Relaxed point defects in ZnS (F-43m)

Each is one defect in a periodic cell, named by the atoms that it adds and removes. Nearby atoms may have rearranged, and its site needn't be the most stable one. Unless it was free, the lattice is the bulk crystal's, which may come from another functional.

Ni in place of one Zn atom (NiS27Zn26, atomic moments summing to 1.8 μB), relaxed in r2SCAN:
54
Lattice="-8.0843 0 8.0843 0 8.0843 8.0843 -8.0843 8.0843 0" pbc="T T T"
Zn -2.718 2.721 0.015
Zn -5.365 5.366 0.016
Zn -5.395 2.689 2.715
Zn -2.687 5.4 2.714
S -6.741 6.739 4.045
S -9.429 9.431 4.045
S -4.04 4.044 4.056
Zn -8.091 2.704 5.397
Zn -2.693 2.692 5.386
Zn -10.775 5.393 5.384
Zn -5.391 5.393 5.385
Zn -13.467 8.078 5.397
Zn -8.084 8.085 5.388
Zn -2.702 8.096 5.398
Zn -5.392 10.775 5.386
Zn -8.075 13.467 5.397
S -6.737 4.05 6.747
S -9.43 6.738 6.743
S -4.045 6.736 6.747
S -12.122 9.431 6.749
S -6.738 9.432 6.745
S -9.433 12.123 6.746
Zn -5.404 2.683 8.084
Zn -8.086 5.394 8.086
Zn -10.775 8.083 8.085
Zn -5.39 8.087 8.084
Zn -8.084 10.778 8.085
Zn -10.764 13.488 8.087
S -9.435 4.056 9.447
S -12.114 6.735 9.445
S -6.737 6.741 9.438
S -14.868 9.383 9.389
S -9.429 9.431 9.44
S -4.054 9.437 9.446
S -12.127 12.127 9.43
S -6.733 12.114 9.447
S -9.381 14.874 9.388
Zn -8.081 2.68 10.756
Zn -5.389 5.391 10.774
Zn -13.49 8.085 10.756
Zn -8.084 8.084 10.78
Zn -2.678 8.085 10.755
Zn -10.778 10.781 10.773
Zn -8.087 13.49 10.754
S -12.133 9.435 12.119
S -14.817 12.119 12.121
S -9.432 12.135 12.121
S -12.119 14.821 12.121
S -9.423 6.748 12.155
S -6.747 9.424 12.152
S -12.126 12.128 14.813
S -9.459 9.464 14.859
S -14.791 14.793 14.859
Ni -8.082 8.086 16.058

Ni in place of one Zn atom (NiS27Zn26, charge +2, atomic moments summing to 1.8 μB), relaxed in r2SCAN:
54
Lattice="-8.0843 0 8.0843 0 8.0843 8.0843 -8.0843 8.0843 0" pbc="T T T"
Zn -2.697 2.7 0.004
Zn -5.386 5.387 0.005
Ni -8.083 8.086 0.045
Zn -2.71 0.024 2.698
Zn -5.386 2.698 2.689
Zn -0.016 2.708 2.696
Zn -8.066 5.378 2.696
Zn -5.375 8.064 2.698
S -4.041 4.044 4.047
S -6.74 6.74 4.047
S -9.427 9.431 4.047
Zn -5.389 0.03 5.38
Zn -8.06 2.695 5.383
Zn -2.697 2.696 5.376
Zn -10.775 5.392 5.387
Zn -5.387 5.389 5.376
Zn -0.022 5.391 5.382
Zn -8.083 8.086 5.388
Zn -2.695 8.059 5.379
Zn -5.393 10.777 5.386
S -6.742 4.052 6.744
S -9.43 6.738 6.742
S -4.049 6.742 6.745
S -12.117 9.428 6.746
S -6.737 9.433 6.744
S -9.428 12.12 6.743
Zn -5.379 2.707 8.042
Zn -2.705 5.379 8.043
Zn -8.087 5.4 8.08
Zn -10.768 8.082 8.08
Zn -5.398 8.087 8.079
Zn -8.081 10.772 8.079
S -9.431 4.045 9.436
S -12.124 6.738 9.434
S -6.736 6.736 9.438
S -14.846 9.401 9.398
S -9.432 9.435 9.438
S -4.044 9.434 9.433
S -12.126 12.127 9.433
S -6.736 12.126 9.436
S -9.405 14.855 9.399
Zn -10.781 5.389 10.772
Zn -5.393 5.394 10.769
Zn -8.085 8.085 10.76
Zn -10.774 10.777 10.769
S -9.427 6.739 12.127
S -12.119 9.435 12.139
S -6.742 9.431 12.125
S -14.819 12.134 12.138
S -9.431 12.121 12.14
S -12.132 14.821 12.14
S -12.127 12.127 14.822
S -9.375 9.371 14.88
S -14.876 14.885 14.88

Ni in place of one Zn atom (NiS27Zn26, charge -1, atomic moments summing to 1 μB), relaxed in r2SCAN:
54
Lattice="-8.0843 0 8.0843 0 8.0843 8.0843 -8.0843 8.0843 0" pbc="T T T"
S -4.041 4.044 4.054
S -6.733 6.732 4.056
S -9.435 9.437 4.056
Zn -5.387 5.391 5.399
Zn -8.083 8.085 5.382
Zn -10.781 10.779 5.399
S -6.739 4.037 6.745
S -9.432 6.738 6.743
S -4.029 6.741 6.745
S -12.137 9.429 6.746
S -6.736 9.433 6.745
S -9.43 12.136 6.743
Zn -8.086 5.381 8.083
Zn -10.79 8.083 8.083
Zn -5.376 8.087 8.083
Zn -13.519 10.736 8.116
Zn -8.082 10.791 8.083
Zn -10.732 13.519 8.117
S -9.433 4.041 9.442
S -12.133 6.737 9.439
S -6.736 6.739 9.433
S -14.879 9.378 9.418
S -9.431 9.432 9.434
S -4.036 9.435 9.439
S -12.126 12.127 9.42
S -6.734 12.128 9.442
S -9.372 14.878 9.419
Zn -10.779 5.393 10.774
Zn -13.504 8.107 10.755
Zn -8.084 8.084 10.781
Zn -16.146 10.754 10.755
Zn -10.784 10.786 10.776
Zn -5.387 10.778 10.776
Zn -13.467 13.47 10.776
Zn -8.106 13.501 10.754
Zn -10.749 16.148 10.753
S -9.432 6.737 12.131
S -12.128 9.433 12.124
S -6.737 9.434 12.129
S -14.82 12.125 12.125
S -9.431 12.13 12.125
S -12.124 14.824 12.125
Zn -10.749 8.12 13.487
Zn -13.468 10.785 13.467
Zn -8.116 10.755 13.487
Zn -16.135 13.5 13.487
Zn -10.784 13.47 13.466
Zn -13.503 16.137 13.487
S -9.41 9.418 14.846
S -12.126 12.128 14.827
S -14.84 14.838 14.845
Ni -8.083 8.086 16.122
Zn -10.752 10.758 16.136
Zn -13.5 13.497 16.137

Ni in place of one Zn atom (NiS27Zn26, charge +1, atomic moments summing to 2.5 μB), relaxed in r2SCAN:
54
Lattice="-8.0843 0 8.0843 0 8.0843 8.0843 -8.0843 8.0843 0" pbc="T T T"
Zn -2.698 2.698 0.007
Zn -5.386 5.387 0.008
Ni -8.083 8.086 0.046
Zn -2.71 0.024 2.699
Zn -5.386 2.7 2.692
Zn -0.017 2.71 2.697
Zn -8.065 5.376 2.698
Zn -2.697 5.388 2.69
Zn -5.374 8.063 2.699
S -4.04 4.044 4.045
S -6.742 6.742 4.043
S -9.425 9.429 4.043
Zn -5.389 0.027 5.381
Zn -8.062 2.695 5.383
Zn -2.696 2.696 5.378
Zn -10.775 5.393 5.392
Zn -5.389 5.389 5.377
Zn -0.019 5.391 5.382
Zn -8.084 8.086 5.395
Zn -2.695 8.062 5.382
Zn -5.392 10.776 5.393
S -6.742 4.051 6.742
S -9.43 6.737 6.739
S -4.049 6.741 6.741
S -12.118 9.427 6.743
S -6.737 9.434 6.74
S -9.427 12.122 6.739
Zn -5.379 2.706 8.045
Zn -2.705 5.38 8.046
Zn -8.087 5.401 8.084
Zn -10.766 8.083 8.083
Zn -5.399 8.088 8.081
Zn -8.083 10.771 8.082
S -9.431 4.044 9.431
S -12.123 6.739 9.43
S -6.735 6.738 9.434
S -14.842 9.406 9.4
S -9.431 9.434 9.436
S -4.045 9.434 9.431
S -12.127 12.128 9.435
S -6.737 12.125 9.431
S -9.408 14.85 9.4
Zn -5.395 5.397 10.773
Zn -8.085 8.083 10.765
Zn -10.772 10.776 10.772
S -9.429 6.739 12.126
S -12.121 9.436 12.135
S -6.741 9.431 12.123
S -14.817 12.131 12.136
S -9.433 12.123 12.136
S -12.13 14.82 12.137
S -12.126 12.128 14.82
S -9.375 9.373 14.876
S -14.876 14.883 14.877
